Relaxed structures from a DFT study of one Kr atom in hydrogenated amorphous silicon carbonitride (SiCN:H) with 39% H (modelled as Si36N22C28H54)

They can include metastable forms, forms that only their symmetry keeps from distorting, and reference structures, such as a clean host or a free molecule. Many lattices were held, and may come from another functional. Learned potentials proposed many of the starting structures, and made any amorphous part.

A cell of the film with one added Kr (28 C, 54 H, 1 Kr, 22 N and 36 Si atoms), relaxed in r2SCAN+rVV10:
141
Lattice="11.5422 -0.4428 -0.017 -0.4551 11.1188 -0.7802 -0.0184 -0.7588 11.5805" pbc="T T T"
Kr 0.168 9.1 -0.374
H 0.426 0.944 -0.053
Si 5.463 7.432 -0.083
Si 2.548 2.314 0.047
Si 1.514 5.24 -0.018
N 11.341 4.265 0.073
Si 4.76 4.524 0.217
H 2.984 7.888 0.164
H 4.469 0.854 0.324
N 5.641 3.074 0.534
H 6.058 8.667 0.5
H 1.536 6.539 0.707
Si 11.229 2.686 0.807
C 2.835 4.091 0.767
H 3.026 0.022 0.893
C 3.565 0.979 0.928
H 9.797 2.289 0.92
C 5.805 5.933 1.028
Si 7.723 5.475 1.071
H 8.432 7.754 1.394
H 11.276 -0.515 2.046
H 1.459 0.279 1.964
C 8.535 6.864 2.033
Si 6.256 3.12 2.112
N 7.782 4.012 2.127
H 9.615 6.669 2.055
H 4.502 9.241 2.135
C 0.458 3.247 2.484
Si 2.208 3.876 2.545
H 6.947 9.085 2.515
H 0.368 10.465 2.541
C 0.625 0.182 2.649
H 2.9 10.302 2.561
Si 4.069 1.334 2.684
H 9.492 1.278 2.907
N 5.898 1.605 2.879
Si 5.517 5.808 2.925
H -0.129 4 3.017
N 5.182 4.122 3.042
H 10.356 5.023 3.12
H 1.248 5.908 3.131
N 6.617 8.501 3.282
N 3.126 2.667 3.386
Si 4.899 8.635 3.417
Si 0.181 1.749 3.529
N 2.021 5.354 3.503
N 4.337 6.995 3.498
N 3.608 0.078 3.737
Si 7.778 7.286 3.699
N 10.016 1.186 3.78
Si 8.125 4.406 3.857
H 7.253 10.413 3.893
H -0.05 7.587 4.001
C 9.898 5.007 4.116
H 10.471 9.738 4.098
C 6.884 5.791 4.258
Si 4.312 3.392 4.397
Si 6.527 1.62 4.546
Si 3.133 6.228 4.483
H 10.404 4.216 4.686
H 0.845 1.917 4.841
N 9.009 7.688 4.818
N 4.264 9.559 4.763
C 7.873 2.922 4.946
Si 10.389 6.654 4.873
C 11.066 9.863 5.003
C 7.59 0.24 5.182
Si 9.048 1.39 5.168
H 9.068 8.611 5.221
H 0.028 9.365 5.251
Si 4.067 0.101 5.378
C 4.084 4.924 5.395
C 4.971 1.885 5.486
H 0.781 -0.098 5.576
N 2.555 7.392 5.69
Si 5.8 5.652 5.835
H 6.363 8.055 5.915
Si 3.945 8.453 6.109
H 7.235 0.025 6.198
H 11.142 1.602 6.244
H 1.041 4.49 6.151
H 3.003 0.165 6.411
C 5.565 7.462 6.386
C 10.177 1.236 6.644
C 11.017 6.646 6.639
H 7.852 9.69 6.572
Si 7.877 3.464 6.755
Si 1.334 6.842 6.887
Si 3.291 4.74 7.023
C 1.48 5.014 7.01
H 10.74 7.654 6.992
Si 10.655 -0.47 7.237
Si 5.181 2.669 7.152
N 9.496 3.942 7.246
C 6.296 4.333 7.238
C 8.701 9.836 7.245
H 7.756 2.138 7.445
H 5.725 7.557 7.463
H 4.458 10.35 7.529
C 3.735 9.528 7.619
N 3.626 3.188 7.667
H 8.938 8.877 7.717
H 2.74 9.964 7.732
Si 10.004 5.515 7.822
H 7.981 6.788 7.87
H 1.376 -0.352 7.99
Si 10.113 2.446 8.027
H 5.7 1.718 8.174
N 4.075 5.805 8.207
N 8.701 6.397 8.475
N 1.831 7.328 8.491
H 3.966 8.974 8.531
H -0.181 10.251 8.487
C 0.48 -0.057 8.554
N 0.255 2.841 8.606
Si 0.804 4.469 8.668
H 8.817 -0.602 8.819
Si 5.525 5.065 8.881
H 1.481 8.192 8.887
H 3.443 0.923 9.294
C 10.91 5.005 9.311
H 6.258 7.327 9.344
Si 3.377 3.314 9.371
Si 2.933 6.322 9.407
Si 0.949 1.486 9.475
H 8.21 2.411 9.717
C 9.303 2.361 9.702
C 2.81 1.653 9.804
C 2.153 4.668 9.848
H -0.203 6.311 9.838
C 6.358 6.381 9.902
N 4.867 3.91 10.061
Si 8.173 6.227 10.12
H 9.613 1.444 10.219
Si 10.017 3.919 10.544
H 3.83 8.225 10.69
C 3.69 7.155 10.921
H 8.691 7.401 10.876
N 8.561 4.781 11.085
H 6.119 1.915 11.326
C 0.661 1.24 11.354

A cell of the film with one added Kr (28 C, 54 H, 1 Kr, 22 N and 36 Si atoms), relaxed in r2SCAN+rVV10:
141
Lattice="11.5422 -0.4428 -0.017 -0.4551 11.1188 -0.7802 -0.0184 -0.7588 11.5805" pbc="T T T"
C 0.671 2.058 -0.099
Si 5.489 7.41 -0.069
Si 1.53 5.237 0.006
H 0.402 1.005 0.056
Si 2.532 2.316 0.077
N 11.34 4.305 0.129
Si 4.77 4.503 0.227
H 3.012 7.895 0.181
H 4.473 0.864 0.281
N 5.665 3.062 0.532
H 6.101 8.645 0.497
H 1.563 6.559 0.691
C 2.851 4.087 0.794
H 3.046 0.022 0.874
C 3.584 0.98 0.908
Si 11.213 2.746 0.906
H 9.781 2.353 0.994
C 5.828 5.916 1.035
Si 7.747 5.489 1.081
H 10.842 10.454 1.121
H 8.488 7.753 1.435
H 1.505 0.032 1.992
Si 6.296 3.114 2.1
N 7.82 4.007 2.11
H 9.648 6.633 2.077
C 8.573 6.854 2.063
H 4.556 9.187 2.138
H 7 9.052 2.544
H 0.218 10.328 2.534
H 2.977 10.265 2.518
C 0.594 0.02 2.583
C 0.484 3.214 2.564
Si 2.236 3.853 2.581
Si 4.121 1.317 2.657
H 9.496 1.089 2.904
N 5.946 1.594 2.853
Si 5.549 5.781 2.931
N 5.212 4.097 3.039
H 10.438 4.992 3.139
H -0.064 3.896 3.219
H 1.299 5.902 3.154
N 6.665 8.473 3.313
N 3.165 2.629 3.387
Si 4.948 8.601 3.43
Si 0.203 1.618 3.477
N 2.061 5.341 3.542
N 4.379 6.966 3.523
N 3.704 0.036 3.693
Si 7.817 7.251 3.728
N 10.041 1.093 3.768
Si 8.175 4.393 3.838
H 7.286 10.408 3.88
H -0.016 7.603 4.032
C 9.952 4.986 4.122
C 6.921 5.747 4.252
H 10.285 9.953 4.254
Si 4.349 3.355 4.394
Si 6.57 1.62 4.516
Si 3.187 6.206 4.525
H 10.431 4.193 4.711
H 0.887 1.704 4.786
N 4.327 9.535 4.776
C 7.916 2.921 4.928
Si 10.435 6.628 4.899
N 9.034 7.631 4.87
C 7.619 0.245 5.149
Si 9.073 1.396 5.144
C 10.893 9.92 5.165
Si 4.143 0.084 5.339
H 9.087 8.551 5.279
H -0.236 9.365 5.28
C 4.116 4.871 5.406
C 5.027 1.865 5.467
H 0.651 -0.08 5.798
Si 5.843 5.568 5.827
N 2.668 7.369 5.773
H 6.496 7.921 5.955
Si 4.111 8.425 6.144
H 7.242 0.058 6.159
H 1.046 4.469 6.168
H 7.614 9.554 6.233
H 3.052 0.23 6.307
H 11.149 1.519 6.318
C 5.663 7.347 6.381
C 10.127 1.281 6.666
Si 7.905 3.462 6.745
C 11.075 6.64 6.664
Si 1.399 6.821 6.927
Si 3.313 4.687 7.034
C 1.503 4.984 7.023
H 10.791 7.654 6.992
C 8.275 9.864 7.04
Si 5.209 2.622 7.15
C 6.314 4.28 7.247
Si 10.354 -0.436 7.339
N 9.5 3.99 7.264
Kr 1.498 9.936 7.262
H 7.806 2.133 7.432
H 5.792 7.412 7.462
N 3.645 3.127 7.67
H 8.474 8.999 7.685
C 4.355 9.515 7.665
Si 10.026 5.551 7.85
H 5.444 9.54 7.795
H 7.991 6.787 7.87
Si 10.075 2.493 8.052
H 5.732 1.659 8.159
N 4.092 5.751 8.22
H 4.49 -0.569 8.307
H 8.183 -0.514 8.422
N 8.725 6.447 8.489
N 1.881 7.271 8.557
H 3.907 9.125 8.582
N 0.203 2.873 8.657
Si 0.811 4.483 8.694
H 10.958 9.838 8.664
Si 5.536 5.005 8.892
C 11.151 -0.302 9.032
H 1.344 7.972 9.053
H 3.337 0.843 9.328
H 6.214 7.276 9.334
Si 3.355 3.239 9.371
C 10.941 5.062 9.351
Si 2.974 6.254 9.445
Si 0.785 1.509 9.589
H 10.286 -0.013 9.654
C 9.239 2.47 9.721
H 8.155 2.624 9.707
C 2.699 1.59 9.804
C 2.167 4.614 9.869
C 6.361 6.342 9.904
H -0.186 6.378 9.886
N 4.855 3.843 10.063
Si 8.179 6.266 10.129
H 9.434 1.556 10.289
Si 10.033 3.979 10.58
H 3.871 8.175 10.654
C 3.721 7.12 10.941
H 8.669 7.459 10.882
N 8.587 4.845 11.111
H 6.135 1.91 11.314
